Relaxed structures from a DFT study of interstitial C at the coincidence interface of NiAl(110) with Si-terminated 3C-SiC(111)

They can include metastable forms and reference structures, such as a clean host or a free molecule. Learned potentials proposed many of the starting structures, and made any amorphous part.

A slab (Al60C57Ni60Si56, net moment 3 μB), relaxed in r2SCAN with the first 48 atoms held:
233
Lattice="0 8.0993 0 -14.3177 0 0 0 0 33.24" pbc="T T F"
Si -14.271 0.016 14.029
Si -2.995 0.574 14.04
Si -0.983 2.911 14
Si -4.018 3.498 13.998
Si -13.252 5.197 14.044
Si -1.98 5.768 14.022
Si -5.034 6.35 14.031
Si -8.126 6.944 14.022
Si -6.059 1.154 14.105
Si -9.154 1.729 14.142
Si -12.248 2.318 14.051
Si -7.07 4.089 14.058
Si -10.185 4.643 14.057
Si -11.228 7.547 14.056
C -2.678 2.324 14.635
C -5.705 2.917 14.592
C -0.622 4.632 14.622
C -3.672 5.217 14.618
C -12.92 6.954 14.571
C -1.64 7.537 14.625
C -4.682 0.003 14.721
C -10.888 1.192 14.744
C -13.958 1.771 14.692
C -8.787 3.513 14.713
C -11.867 4.051 14.686
C -6.752 5.821 14.674
C -9.829 6.373 14.699
C -7.776 0.564 14.789
Al -10.721 2.905 16.445
Ni -0.546 0.825 16.458
Ni -3.714 1.017 16.47
Al -13.605 2.851 16.503
Al -2.242 3.004 16.506
Al -5.167 3.062 16.527
Ni -9.293 4.966 16.465
Al -13.447 6.874 16.506
Al -2.092 6.977 16.52
Al -7.948 3.015 16.563
Ni -12.108 4.766 16.646
Ni -0.666 4.854 16.634
Ni -3.642 5.084 16.633
Ni -6.503 5.178 16.638
Al -10.624 6.894 16.598
Al -7.863 7.052 16.592
Al -5.022 7.127 16.579
Ni -11.882 0.852 16.651
Ni -6.678 0.978 16.685
Ni -9.283 0.918 16.761
C -5.777 2.871 5.721
Si -3.032 0.535 6.447
Si -5.098 6.356 6.444
Si -9.193 1.697 6.473
Si -12.244 2.282 6.483
Si -1.006 2.868 6.461
Si -10.179 4.604 6.484
Si -13.253 5.172 6.481
Si -2.017 5.735 6.455
Si -8.144 6.907 6.468
Si -11.215 7.487 6.49
Si -14.287 8.059 6.469
Si -6.098 1.202 6.606
Si -4.152 3.417 6.601
Si -7.074 3.968 6.617
C -2.738 2.291 7.048
C -3.754 5.176 7.045
C -4.748 0.007 7.056
C -7.791 0.572 7.069
C -10.876 1.131 7.104
C -13.959 1.712 7.075
C -8.796 3.432 7.082
C -11.876 4.024 7.094
C -0.647 4.602 7.076
C -6.769 5.741 7.068
C -9.832 6.347 7.1
C -12.915 6.917 7.089
C -1.681 7.483 7.07
C -5.767 2.866 7.407
Si -7.804 0.569 9.021
Si -10.873 1.141 9.008
Si -13.942 1.719 8.984
Si -2.704 2.295 8.996
Si -8.82 3.448 9.031
Si -11.886 4.034 9.004
Si -0.64 4.613 8.983
Si -3.722 5.189 8.994
Si -6.777 5.765 9.015
Si -9.844 6.351 9.009
Si -12.912 6.926 8.996
Si -1.666 7.498 8.979
Si -4.737 8.089 9.003
Si -5.764 2.874 9.206
C -12.572 0.572 9.612
C -1.333 1.147 9.584
C -10.519 2.881 9.632
C -13.591 3.459 9.598
C -2.349 4.042 9.58
C -8.475 5.198 9.621
C -11.539 5.779 9.617
C -0.296 6.356 9.599
C -3.372 6.934 9.585
C -6.436 7.513 9.605
C -9.498 8.096 9.624
C -4.385 1.71 9.665
C -7.477 2.294 9.694
C -5.411 4.64 9.662
Si -9.502 0.005 11.541
Si -12.574 0.576 11.52
Si -1.325 1.155 11.498
Si -13.592 3.472 11.505
Si -2.339 4.053 11.492
Si -8.473 5.199 11.533
Si -11.545 5.78 11.528
Si -0.289 6.362 11.511
Si -3.356 6.941 11.51
Si -6.426 7.523 11.529
Si -4.379 1.72 11.559
Si -7.468 2.302 11.596
Si -10.521 2.887 11.554
Si -5.402 4.642 11.552
C -14.276 0.018 12.114
C -3.015 0.577 12.134
C -12.23 2.318 12.143
C -0.978 2.897 12.095
C -4.03 3.479 12.102
C -10.169 4.632 12.147
C -13.239 5.203 12.117
C -1.99 5.792 12.099
C -5.057 6.387 12.132
C -8.13 6.952 12.133
C -11.194 7.53 12.144
C -6.09 1.148 12.175
C -9.163 1.732 12.212
C -7.107 4.06 12.15
Al -2.141 0.927 18.432
Ni -0.65 6.974 18.448
Al -13.555 0.882 18.5
Al -5.04 0.972 18.535
Ni -0.726 2.916 18.51
Ni -6.506 3.005 18.518
Ni -3.638 2.977 18.469
Al -2.143 4.975 18.548
Ni -12.104 6.945 18.512
Ni -3.557 7.024 18.526
Ni -12.135 2.876 18.55
Ni -9.331 2.936 18.551
Al -13.568 4.925 18.568
Al -10.701 4.937 18.573
Al -7.904 4.995 18.582
Al -5.037 5.017 18.58
Ni -9.277 7.008 18.613
Ni -6.455 7.057 18.611
Al -10.705 0.899 18.68
Al -7.894 0.951 18.7
Ni -3.56 0.915 20.5
Ni -0.716 0.934 20.487
Al -2.154 2.939 20.543
Al -2.122 7.005 20.545
Ni -12.184 0.934 20.605
Ni -6.42 0.906 20.624
Al -13.605 2.938 20.568
Al -10.737 2.948 20.614
Al -5.011 2.948 20.567
Al -7.873 2.957 20.613
Ni -12.17 4.963 20.579
Ni -9.307 4.977 20.59
Ni -6.437 4.982 20.588
Ni -3.565 4.971 20.578
Ni -0.712 4.967 20.573
Al -13.594 6.996 20.557
Al -10.743 6.987 20.62
Al -7.868 6.995 20.645
Al -4.986 7.004 20.595
Ni -9.306 0.919 20.697
Al -13.625 0.921 22.587
Al -10.76 0.923 22.642
Al -7.849 0.921 22.648
Al -4.974 0.922 22.596
Al -2.139 0.921 22.557
Ni -12.187 2.947 22.638
Ni -9.305 2.934 22.646
Ni -6.418 2.937 22.627
Ni -3.561 2.952 22.607
Ni -0.719 2.952 22.617
Al -13.602 4.974 22.599
Al -10.741 4.972 22.614
Al -7.868 4.967 22.618
Al -4.998 4.967 22.604
Al -2.138 4.971 22.595
Ni -12.189 7.007 22.631
Ni -3.557 6.987 22.625
Ni -0.718 6.99 22.605
Ni -9.308 7.007 22.662
Ni -6.415 6.992 22.655
Ni -12.193 0.922 24.63
Ni -9.305 0.919 24.64
Ni -6.412 0.918 24.633
Ni -3.555 0.92 24.604
Ni -0.723 0.922 24.602
Al -13.611 2.945 24.645
Al -7.86 2.947 24.648
Al -4.993 2.947 24.637
Al -2.144 2.945 24.634
Ni -12.179 4.964 24.62
Ni -9.305 4.971 24.618
Ni -6.425 4.977 24.62
Ni -3.563 4.973 24.619
Ni -0.715 4.964 24.62
Al -13.61 6.993 24.64
Al -2.135 6.994 24.636
Al -10.742 2.947 24.653
Al -10.748 6.992 24.655
Al -7.864 6.993 24.661
Al -4.987 6.995 24.651
Ni -12.178 2.941 26.559
Ni -9.3 2.941 26.555
Ni -6.424 2.946 26.554
Ni -3.569 2.947 26.552
Ni -0.721 2.945 26.556
Ni -12.181 6.994 26.559
Ni -9.308 6.998 26.561
Ni -6.423 6.998 26.564
Ni -3.558 6.994 26.56
Ni -0.714 6.992 26.556
Al -13.612 0.92 26.747
Al -10.744 0.92 26.745
Al -7.862 0.921 26.744
Al -4.989 0.922 26.745
Al -2.141 0.921 26.742
Al -13.601 4.968 26.743
Al -10.737 4.968 26.741
Al -7.868 4.97 26.74
Al -5 4.97 26.742
Al -2.141 4.969 26.742

A slab (Al60C57Ni60Si56, net moment 1 μB), relaxed in r2SCAN with the first 48 atoms held:
233
Lattice="0 8.0993 0 -14.3177 0 0 0 0 33.24" pbc="T T F"
Si -14.271 0.016 14.029
Si -2.995 0.574 14.04
Si -0.983 2.911 14
Si -4.018 3.498 13.998
Si -13.252 5.197 14.044
Si -1.98 5.768 14.022
Si -5.034 6.35 14.031
Si -8.126 6.944 14.022
Si -6.059 1.154 14.105
Si -9.154 1.729 14.142
Si -12.248 2.318 14.051
Si -7.07 4.089 14.058
Si -10.185 4.643 14.057
Si -11.228 7.547 14.056
C -2.678 2.324 14.635
C -5.705 2.917 14.592
C -0.622 4.632 14.622
C -3.672 5.217 14.618
C -12.92 6.954 14.571
C -1.64 7.537 14.625
C -4.682 0.003 14.721
C -10.888 1.192 14.744
C -13.958 1.771 14.692
C -8.787 3.513 14.713
C -11.867 4.051 14.686
C -6.752 5.821 14.674
C -9.829 6.373 14.699
C -7.776 0.564 14.789
Al -10.721 2.905 16.445
Ni -0.546 0.825 16.458
Ni -3.714 1.017 16.47
Al -13.605 2.851 16.503
Al -2.242 3.004 16.506
Al -5.167 3.062 16.527
Ni -9.293 4.966 16.465
Al -13.447 6.874 16.506
Al -2.092 6.977 16.52
Al -7.948 3.015 16.563
Ni -12.108 4.766 16.646
Ni -0.666 4.854 16.634
Ni -3.642 5.084 16.633
Ni -6.503 5.178 16.638
Al -10.624 6.894 16.598
Al -7.863 7.052 16.592
Al -5.022 7.127 16.579
Ni -11.882 0.852 16.651
Ni -6.678 0.978 16.685
Ni -9.283 0.918 16.761
C -7.465 2.246 5.359
Si -3.06 0.538 6.431
Si -5.109 6.337 6.41
Si -6.281 1.251 6.458
Si -8.953 1.775 6.478
Si -12.214 2.295 6.462
Si -0.967 2.868 6.467
Si -7.197 3.767 6.465
Si -13.244 5.183 6.483
Si -1.999 5.761 6.46
Si -11.203 7.511 6.466
Si -14.28 8.075 6.467
Si -10.187 4.559 6.554
Si -8.151 6.867 6.843
Si -4.069 3.439 6.852
C -6.798 5.659 6.94
C -4.813 0.016 6.964
C -10.785 1.164 6.989
C -3.723 5.203 7.048
C -13.925 1.717 7.076
C -2.686 2.285 7.054
C -11.897 4.028 7.115
C -0.639 4.613 7.073
C -9.862 6.332 7.09
C -12.902 6.935 7.082
C -1.679 7.505 7.064
C -7.811 0.474 7.242
C -5.722 2.873 7.235
C -8.865 3.47 7.263
Si -4.759 8.094 8.94
Si -10.843 1.157 8.964
Si -13.929 1.723 8.979
Si -2.689 2.289 9.017
Si -11.892 4.029 9.017
Si -0.635 4.618 8.982
Si -3.715 5.203 9.008
Si -6.783 5.743 9.005
Si -12.908 6.935 8.986
Si -1.664 7.505 8.969
Si -7.807 0.549 9.097
Si -5.761 2.866 9.095
Si -8.842 3.457 9.094
Si -9.855 6.352 9.05
C -12.551 0.579 9.588
C -1.319 1.146 9.588
C -4.39 1.707 9.63
C -13.596 3.461 9.606
C -2.343 4.046 9.586
C -5.412 4.626 9.627
C -11.548 5.778 9.624
C -0.293 6.362 9.593
C -3.378 6.951 9.567
C -6.425 7.49 9.617
C -7.464 2.297 9.695
C -10.535 2.876 9.665
C -8.476 5.208 9.653
C -9.513 8.097 9.656
Si -12.566 0.58 11.509
Si -1.322 1.155 11.5
Si -4.386 1.718 11.536
Si -13.595 3.471 11.51
Si -2.338 4.055 11.495
Si -5.406 4.633 11.535
Si -11.547 5.781 11.536
Si -0.289 6.364 11.506
Si -3.36 6.947 11.501
Si -6.415 7.512 11.532
Si -9.511 0.008 11.557
Si -7.453 2.304 11.594
Si -10.53 2.881 11.566
Si -8.471 5.207 11.551
C -14.27 0.02 12.108
C -3.017 0.581 12.127
C -0.98 2.898 12.099
C -4.033 3.475 12.092
C -13.242 5.203 12.118
C -1.992 5.797 12.094
C -5.052 6.376 12.131
C -8.128 6.958 12.142
C -6.085 1.142 12.174
C -9.159 1.736 12.216
C -12.236 2.316 12.151
C -7.104 4.062 12.153
C -10.171 4.632 12.152
C -11.198 7.53 12.152
Al -2.141 0.928 18.432
Ni -0.65 6.975 18.448
Al -13.555 0.882 18.5
Al -5.041 0.972 18.535
Ni -0.726 2.917 18.511
Ni -6.506 3.005 18.518
Ni -3.638 2.978 18.469
Al -2.143 4.975 18.548
Ni -12.104 6.946 18.512
Ni -3.557 7.024 18.526
Ni -12.135 2.876 18.55
Ni -9.331 2.937 18.551
Al -13.568 4.925 18.568
Al -10.701 4.937 18.573
Al -7.904 4.995 18.582
Al -5.037 5.017 18.58
Ni -9.277 7.008 18.613
Ni -6.455 7.057 18.611
Al -10.705 0.899 18.68
Al -7.894 0.951 18.7
Ni -3.56 0.916 20.5
Ni -0.716 0.935 20.487
Al -2.154 2.94 20.543
Al -2.122 7.005 20.545
Ni -12.184 0.935 20.605
Ni -6.42 0.907 20.624
Al -13.606 2.939 20.568
Al -10.737 2.949 20.615
Al -5.011 2.949 20.567
Al -7.873 2.958 20.613
Ni -12.17 4.964 20.579
Ni -9.307 4.978 20.59
Ni -6.437 4.982 20.588
Ni -3.565 4.971 20.578
Ni -0.712 4.968 20.573
Al -13.594 6.996 20.557
Al -10.743 6.988 20.621
Al -7.868 6.995 20.645
Al -4.986 7.005 20.595
Ni -9.306 0.919 20.697
Al -13.625 0.922 22.587
Al -10.76 0.923 22.642
Al -7.849 0.922 22.648
Al -4.974 0.923 22.596
Al -2.139 0.922 22.557
Ni -12.187 2.948 22.638
Ni -9.305 2.935 22.646
Ni -6.418 2.938 22.627
Ni -3.561 2.953 22.607
Ni -0.719 2.952 22.617
Al -13.602 4.975 22.599
Al -10.741 4.973 22.614
Al -7.868 4.968 22.617
Al -4.998 4.967 22.604
Al -2.138 4.971 22.595
Ni -12.189 7.007 22.631
Ni -3.557 6.988 22.625
Ni -0.718 6.99 22.605
Ni -9.308 7.008 22.662
Ni -6.415 6.993 22.655
Ni -12.193 0.923 24.63
Ni -9.305 0.92 24.64
Ni -6.412 0.919 24.633
Ni -3.555 0.921 24.604
Ni -0.723 0.923 24.602
Al -13.611 2.946 24.645
Al -7.86 2.949 24.648
Al -4.993 2.948 24.637
Al -2.144 2.947 24.634
Ni -12.179 4.965 24.62
Ni -9.305 4.972 24.618
Ni -6.425 4.978 24.62
Ni -3.563 4.975 24.619
Ni -0.716 4.965 24.62
Al -13.61 6.994 24.64
Al -2.135 6.995 24.636
Al -10.742 2.948 24.653
Al -10.749 6.993 24.655
Al -7.864 6.995 24.661
Al -4.988 6.996 24.651
Ni -12.178 2.942 26.559
Ni -9.3 2.943 26.555
Ni -6.425 2.947 26.553
Ni -3.569 2.949 26.552
Ni -0.721 2.947 26.557
Ni -12.181 6.995 26.559
Ni -9.308 6.999 26.561
Ni -6.424 7 26.564
Ni -3.559 6.995 26.56
Ni -0.714 6.993 26.556
Al -13.612 0.921 26.747
Al -10.744 0.922 26.746
Al -7.862 0.922 26.744
Al -4.989 0.923 26.745
Al -2.141 0.922 26.742
Al -13.601 4.969 26.743
Al -10.737 4.969 26.741
Al -7.868 4.971 26.74
Al -5 4.972 26.742
Al -2.141 4.97 26.742

A slab (Al60C57Ni60Si56, net moment 1 μB), relaxed in r2SCAN with the first 48 atoms held:
233
Lattice="0 8.0993 0 -14.3177 0 0 0 0 33.24" pbc="T T F"
Si -14.271 0.016 14.029
Si -2.995 0.574 14.04
Si -0.983 2.911 14
Si -4.018 3.498 13.998
Si -13.252 5.197 14.044
Si -1.98 5.768 14.022
Si -5.034 6.35 14.031
Si -8.126 6.944 14.022
Si -6.059 1.154 14.105
Si -9.154 1.729 14.142
Si -12.248 2.318 14.051
Si -7.07 4.089 14.058
Si -10.185 4.643 14.057
Si -11.228 7.547 14.056
C -2.678 2.324 14.635
C -5.705 2.917 14.592
C -0.622 4.632 14.622
C -3.672 5.217 14.618
C -12.92 6.954 14.571
C -1.64 7.537 14.625
C -4.682 0.003 14.721
C -10.888 1.192 14.744
C -13.958 1.771 14.692
C -8.787 3.513 14.713
C -11.867 4.051 14.686
C -6.752 5.821 14.674
C -9.829 6.373 14.699
C -7.776 0.564 14.789
Al -10.721 2.905 16.445
Ni -0.546 0.825 16.458
Ni -3.714 1.017 16.47
Al -13.605 2.851 16.503
Al -2.242 3.004 16.506
Al -5.167 3.062 16.527
Ni -9.293 4.966 16.465
Al -13.447 6.874 16.506
Al -2.092 6.977 16.52
Al -7.948 3.015 16.563
Ni -12.108 4.766 16.646
Ni -0.666 4.854 16.634
Ni -3.642 5.084 16.633
Ni -6.503 5.178 16.638
Al -10.624 6.894 16.598
Al -7.863 7.052 16.592
Al -5.022 7.127 16.579
Ni -11.882 0.852 16.651
Ni -6.678 0.978 16.685
Ni -9.283 0.918 16.761
C -12.907 6.92 5.717
Si -2.027 5.74 6.448
Si -3.03 0.548 6.455
Si -6.109 1.13 6.484
Si -9.175 1.694 6.482
Si -12.24 2.305 6.457
Si -0.984 2.849 6.452
Si -4.071 3.435 6.475
Si -7.138 4.011 6.489
Si -10.178 4.59 6.474
Si -5.095 6.334 6.467
Si -8.159 6.927 6.474
Si -13.243 5.25 6.603
Si -11.296 7.47 6.612
Si -14.222 8.014 6.599
C -0.622 4.616 7.044
C -1.634 7.479 7.044
C -7.811 0.558 7.102
C -10.905 1.126 7.072
C -13.919 1.688 7.055
C -2.68 2.292 7.069
C -5.766 2.871 7.098
C -8.84 3.435 7.109
C -11.893 4.057 7.071
C -3.718 5.184 7.071
C -6.802 5.763 7.084
C -9.885 6.347 7.071
C -4.729 8.077 7.076
C -12.921 6.916 7.4
Si -7.8 0.567 9.01
Si -10.876 1.139 9.022
Si -13.934 1.711 9.004
Si -2.692 2.296 8.981
Si -5.76 2.878 9.005
Si -8.822 3.451 9.016
Si -11.886 4.04 9.019
Si -0.64 4.615 8.995
Si -3.714 5.193 8.979
Si -6.781 5.774 8.993
Si -9.851 6.351 9.02
Si -1.66 7.496 8.995
Si -4.734 8.086 8.986
Si -12.913 6.923 9.198
C -1.321 1.144 9.589
C -4.391 1.725 9.605
C -7.46 2.305 9.639
C -10.527 2.88 9.626
C -13.589 3.458 9.593
C -2.338 4.042 9.577
C -5.412 4.626 9.603
C -8.483 5.203 9.613
C -3.362 6.935 9.59
C -6.434 7.514 9.611
C -9.505 8.096 9.625
C -12.566 0.587 9.67
C -11.528 5.766 9.675
C -0.311 6.346 9.655
Si -9.498 0.005 11.542
Si -1.327 1.154 11.503
Si -4.391 1.731 11.519
Si -13.593 3.471 11.514
Si -2.341 4.052 11.49
Si -5.404 4.629 11.511
Si -8.469 5.201 11.527
Si -0.307 6.355 11.55
Si -3.359 6.942 11.508
Si -6.423 7.524 11.52
Si -12.57 0.589 11.56
Si -7.449 2.309 11.558
Si -10.517 2.885 11.556
Si -11.531 5.77 11.567
C -14.278 0.019 12.126
C -3.023 0.585 12.122
C -0.977 2.897 12.095
C -4.032 3.479 12.09
C -7.103 4.061 12.137
C -13.239 5.201 12.126
C -2 5.789 12.114
C -5.059 6.377 12.12
C -8.129 6.953 12.132
C -6.088 1.15 12.164
C -9.153 1.736 12.196
C -12.227 2.327 12.155
C -10.16 4.625 12.158
C -11.191 7.531 12.156
Al -2.141 0.928 18.432
Ni -0.65 6.975 18.448
Al -13.555 0.882 18.5
Al -5.04 0.973 18.535
Ni -12.135 2.876 18.55
Ni -0.726 2.917 18.51
Ni -6.506 3.005 18.518
Ni -3.638 2.978 18.469
Al -2.143 4.975 18.548
Ni -12.104 6.946 18.512
Ni -3.557 7.024 18.526
Ni -9.331 2.937 18.55
Al -13.568 4.925 18.568
Al -10.701 4.937 18.573
Al -7.904 4.995 18.582
Al -5.037 5.017 18.58
Ni -9.277 7.008 18.612
Ni -6.455 7.058 18.611
Al -10.705 0.899 18.68
Al -7.894 0.951 18.7
Ni -3.56 0.916 20.5
Ni -0.716 0.935 20.487
Al -2.154 2.94 20.543
Al -2.122 7.005 20.545
Ni -12.184 0.935 20.605
Ni -6.42 0.907 20.624
Al -13.605 2.939 20.568
Al -10.737 2.949 20.614
Al -5.011 2.949 20.567
Al -7.873 2.958 20.613
Ni -12.17 4.964 20.579
Ni -9.307 4.978 20.59
Ni -6.437 4.982 20.588
Ni -3.565 4.972 20.578
Ni -0.712 4.968 20.572
Al -13.594 6.997 20.557
Al -10.743 6.988 20.62
Al -7.868 6.995 20.645
Al -4.986 7.005 20.594
Ni -9.306 0.92 20.697
Al -13.625 0.922 22.587
Al -10.76 0.924 22.642
Al -7.849 0.923 22.647
Al -4.974 0.923 22.596
Al -2.139 0.922 22.557
Ni -12.187 2.949 22.638
Ni -9.305 2.935 22.646
Ni -6.418 2.938 22.627
Ni -3.561 2.953 22.607
Ni -0.719 2.953 22.617
Al -13.602 4.975 22.599
Al -10.741 4.974 22.614
Al -7.868 4.969 22.617
Al -4.998 4.968 22.604
Al -2.138 4.972 22.594
Ni -12.189 7.008 22.631
Ni -3.557 6.989 22.624
Ni -0.718 6.991 22.605
Ni -9.308 7.009 22.662
Ni -6.415 6.994 22.655
Ni -12.193 0.924 24.629
Ni -9.305 0.92 24.64
Ni -6.412 0.919 24.633
Ni -3.555 0.922 24.604
Ni -0.723 0.924 24.602
Al -13.611 2.947 24.644
Al -7.86 2.949 24.648
Al -4.993 2.949 24.637
Al -2.144 2.947 24.634
Ni -12.179 4.966 24.62
Ni -9.305 4.973 24.618
Ni -6.425 4.978 24.62
Ni -3.563 4.975 24.619
Ni -0.716 4.966 24.619
Al -13.61 6.994 24.639
Al -2.135 6.996 24.636
Al -10.742 2.948 24.653
Al -10.749 6.994 24.654
Al -7.864 6.995 24.661
Al -4.987 6.997 24.651
Ni -12.178 2.943 26.559
Ni -9.299 2.943 26.555
Ni -6.425 2.948 26.553
Ni -3.569 2.949 26.552
Ni -0.721 2.947 26.556
Ni -12.181 6.996 26.559
Ni -9.308 7 26.561
Ni -6.423 7 26.564
Ni -3.558 6.996 26.559
Ni -0.714 6.994 26.555
Al -13.612 0.922 26.747
Al -10.744 0.922 26.745
Al -7.862 0.923 26.744
Al -4.989 0.924 26.744
Al -2.141 0.923 26.742
Al -13.601 4.97 26.743
Al -10.737 4.97 26.741
Al -7.868 4.972 26.739
Al -5 4.972 26.741
Al -2.141 4.971 26.742

A slab (Al60C57Ni60Si56, net moment 1.9 μB), relaxed in r2SCAN with the first 48 atoms held:
233
Lattice="0 8.0993 0 -14.3177 0 0 0 0 33.24" pbc="T T F"
Si -14.271 0.016 14.029
Si -2.995 0.574 14.04
Si -0.983 2.911 14
Si -4.018 3.498 13.998
Si -13.252 5.197 14.044
Si -1.98 5.768 14.022
Si -5.034 6.35 14.031
Si -8.126 6.944 14.022
Si -6.059 1.154 14.105
Si -9.154 1.729 14.142
Si -12.248 2.318 14.051
Si -7.07 4.089 14.058
Si -10.185 4.643 14.057
Si -11.228 7.547 14.056
C -2.678 2.324 14.635
C -5.705 2.917 14.592
C -0.622 4.632 14.622
C -3.672 5.217 14.618
C -12.92 6.954 14.571
C -1.64 7.537 14.625
C -4.682 0.003 14.721
C -10.888 1.192 14.744
C -13.958 1.771 14.692
C -8.787 3.513 14.713
C -11.867 4.051 14.686
C -6.752 5.821 14.674
C -9.829 6.373 14.699
C -7.776 0.564 14.789
Al -10.721 2.905 16.445
Ni -0.546 0.825 16.458
Ni -3.714 1.017 16.47
Al -13.605 2.851 16.503
Al -2.242 3.004 16.506
Al -5.167 3.062 16.527
Ni -9.293 4.966 16.465
Al -13.447 6.874 16.506
Al -2.092 6.977 16.52
Al -7.948 3.015 16.563
Ni -12.108 4.766 16.646
Ni -0.666 4.854 16.634
Ni -3.642 5.084 16.633
Ni -6.503 5.178 16.638
Al -10.624 6.894 16.598
Al -7.863 7.052 16.592
Al -5.022 7.127 16.579
Ni -11.882 0.852 16.651
Ni -6.678 0.978 16.685
Ni -9.283 0.918 16.761
Si -3.042 0.544 6.503
Si -6.115 1.131 6.514
Si -9.178 1.706 6.527
Si -12.237 2.282 6.518
Si -0.994 2.859 6.505
Si -4.072 3.437 6.508
Si -7.138 4.016 6.524
Si -10.189 4.599 6.529
Si -13.256 5.172 6.512
Si -2.015 5.748 6.5
Si -5.091 6.333 6.505
Si -8.151 6.918 6.52
Si -11.214 7.49 6.52
Si -14.284 8.065 6.506
C -7.808 0.56 7.126
C -10.874 1.133 7.127
C -13.941 1.711 7.104
C -2.697 2.289 7.098
C -5.767 2.871 7.121
C -8.831 3.446 7.137
C -11.889 4.025 7.122
C -0.642 4.603 7.099
C -3.718 5.184 7.096
C -6.787 5.762 7.113
C -9.846 6.344 7.125
C -12.914 6.918 7.111
C -1.67 7.493 7.096
C -4.743 8.077 7.102
Si -7.803 0.567 9.029
Si -10.869 1.142 9.028
Si -13.94 1.717 9.008
Si -2.695 2.296 9.002
Si -5.763 2.876 9.024
Si -8.825 3.453 9.039
Si -11.887 4.032 9.026
Si -0.64 4.612 9.002
Si -3.713 5.192 9.001
Si -6.781 5.771 9.016
Si -9.844 6.352 9.028
Si -12.912 6.925 9.014
Si -1.666 7.501 9.001
Si -4.738 8.083 9.007
C -12.57 0.569 9.635
C -1.327 1.146 9.613
C -4.396 1.723 9.629
C -13.591 3.458 9.622
C -2.342 4.042 9.605
C -5.413 4.623 9.626
C -8.479 5.201 9.643
C -11.542 5.778 9.639
C -0.294 6.355 9.62
C -3.368 6.934 9.616
C -6.436 7.513 9.634
C -7.46 2.304 9.662
C -10.523 2.88 9.66
C -9.501 8.096 9.651
Si -9.499 0.006 11.548
Si -12.574 0.575 11.53
Si -1.328 1.154 11.507
Si -4.392 1.73 11.529
Si -13.593 3.47 11.516
Si -2.34 4.053 11.497
Si -5.405 4.628 11.521
Si -8.472 5.2 11.537
Si -11.544 5.78 11.538
Si -0.29 6.361 11.52
Si -3.358 6.942 11.515
Si -6.425 7.523 11.53
Si -7.451 2.308 11.568
Si -10.519 2.886 11.562
C -14.276 0.018 12.13
C -3.024 0.584 12.138
C -0.979 2.897 12.112
C -4.033 3.478 12.107
C -13.239 5.202 12.133
C -1.99 5.793 12.117
C -5.059 6.376 12.136
C -8.129 6.952 12.148
C -6.089 1.149 12.181
C -9.153 1.736 12.216
C -12.23 2.316 12.159
C -7.105 4.06 12.155
C -10.17 4.632 12.163
C -11.193 7.531 12.161
Al -2.135 0.931 18.435
Ni -0.649 6.976 18.448
Al -13.556 0.886 18.503
Al -5.037 0.975 18.532
Ni -0.72 2.918 18.527
Ni -6.505 3.008 18.518
Ni -3.63 2.979 18.471
Al -2.137 4.975 18.55
Ni -12.107 6.946 18.512
Ni -3.552 7.027 18.524
Ni -12.143 2.879 18.567
Ni -9.339 2.941 18.552
Al -13.569 4.924 18.572
Al -10.709 4.938 18.576
Al -7.908 4.998 18.578
Al -5.032 5.02 18.577
Ni -9.283 7.009 18.612
Ni -6.455 7.059 18.611
Al -10.712 0.904 18.68
Al -7.899 0.954 18.695
Ni -3.549 0.925 20.496
Ni -0.706 0.931 20.503
Al -2.122 7.011 20.54
Ni -12.191 0.934 20.62
Ni -6.42 0.913 20.61
Al -13.606 2.944 20.601
Al -2.138 2.945 20.56
Al -10.753 2.955 20.631
Al -7.877 2.963 20.599
Al -5.008 2.956 20.555
Ni -12.179 4.976 20.594
Ni -9.317 4.979 20.587
Ni -6.438 4.99 20.575
Ni -3.553 4.974 20.577
Ni -0.703 4.979 20.588
Al -13.593 7.001 20.556
Al -10.744 6.992 20.615
Al -7.874 7.002 20.634
Al -4.98 7.011 20.582
Ni -9.32 0.927 20.694
Al -13.622 0.934 22.628
Al -7.849 0.93 22.628
Al -4.972 0.93 22.578
Al -2.131 0.932 22.569
Ni -9.296 2.943 22.627
Ni -6.418 2.945 22.599
Ni -3.567 2.961 22.588
Al -13.601 4.978 22.639
Al -10.748 4.978 22.625
Al -7.869 4.975 22.599
Al -4.996 4.975 22.585
Al -2.13 4.977 22.606
Ni -12.191 7.015 22.61
Ni -9.314 7.016 22.646
Ni -6.415 7 22.625
Ni -3.55 6.995 22.608
Ni -0.714 7.001 22.58
Al -10.766 0.933 22.653
Ni -12.203 2.955 22.701
Ni -0.701 2.96 22.682
Ni -9.287 0.919 24.626
Ni -6.412 0.927 24.608
Ni -3.571 0.919 24.59
Al -10.691 2.958 24.628
Al -7.849 2.958 24.617
Al -5.005 2.957 24.607
Al -2.192 2.954 24.61
Ni -9.289 4.993 24.604
Ni -6.425 4.987 24.596
Ni -3.578 4.993 24.607
Al -13.609 7.004 24.629
Al -7.849 7.004 24.623
Al -5 7.005 24.613
Al -2.145 7.004 24.632
Ni -12.181 0.931 24.678
Ni -0.729 0.932 24.653
Ni -12.169 4.976 24.673
Ni -0.722 4.974 24.67
Al -10.736 7.003 24.653
Al -13.608 2.955 24.771
Ni -6.427 2.957 26.536
Ni -3.629 2.959 26.55
Ni -9.225 7.009 26.547
Ni -6.424 7.009 26.541
Ni -3.638 7.006 26.544
Ni -9.243 2.953 26.554
Ni -12.183 7.005 26.559
Ni -0.711 7.005 26.555
Al -7.832 0.935 26.74
Al -5.02 0.935 26.743
Al -2.233 0.869 26.749
Ni -11.845 2.956 26.689
Ni -1.038 2.959 26.678
Al -7.838 4.979 26.736
Al -5.03 4.98 26.737
Al -13.609 0.922 26.796
Al -10.648 0.866 26.756
Al -13.601 4.99 26.798
Al -10.641 5.045 26.753
Al -2.232 5.046 26.753
C -13.602 2.956 27.098
